Relaxed point defects in BaSrO2 (R-3m)

Each is one defect in a periodic cell, named by the atoms that it adds and removes. Nearby atoms may have rearranged, and its site needn't be the most stable one. Unless it was free, the lattice is the bulk crystal's, which may come from another functional.

One interstitial Na atom (Ba12NaO24Sr12, charge +1), relaxed in r2SCAN:
49
Lattice="-7.5511 2.1798 -6.2071 -1.8878 -7.6294 -6.2071 -9.4389 1.0899 6.2071" pbc="T T T"
Sr -9.434 -3.267 -9.306
O -9.436 -5.448 -7.877
O -11.368 -2.219 -7.852
O -7.505 -2.194 -7.851
O -5.652 -5.406 -7.85
Ba -15.101 -4.375 -6.186
Ba -11.328 -4.385 -6.218
Ba -7.555 -4.362 -6.198
Ba -13.248 -1.107 -6.165
Ba -9.432 -1.091 -6.245
Ba -3.759 -4.307 -6.131
Ba -5.612 -1.099 -6.132
O -7.582 -6.549 -4.56
O -3.754 -6.52 -4.58
O -16.987 -3.265 -4.559
O -9.462 -3.288 -4.563
O -11.3 0.013 -4.568
O -7.527 0.006 -4.576
O -5.699 -3.29 -4.51
O -13.204 -3.248 -4.54
Sr -11.296 -2.173 -3.171
Sr -13.191 1.111 -3.173
Sr -9.374 1.131 -3.189
Sr -9.448 -5.452 -3.101
Sr -5.709 -5.498 -3.107
Sr -15.1 -2.181 -3.084
Sr -7.616 -2.199 -3.104
Sr -5.658 1.097 -3.103
Sr -13.202 -5.166 -3.012
Sr -4.034 -2.328 -2.983
O -13.215 -1.09 -1.708
O -9.432 -1.086 -1.722
O -11.323 2.185 -1.719
O -7.577 -4.379 -1.642
O -11.325 -4.301 -1.639
O -5.717 -1.104 -1.645
O -1.895 -1.092 -1.644
O -15.047 2.156 -1.641
Ba -11.315 0.005 -0.363
Ba -9.449 -3.26 0.015
Ba -7.574 0.008 -0.01
Ba -3.775 0.005 -0.032
O -7.528 -2.182 1.669
O -11.324 -2.132 1.703
O -13.171 1.062 1.705
O -9.493 1.059 1.7
Na -11.337 -0.01 2.364
Sr -9.186 -1.221 3.198
Ba -9.431 1.091 6.171
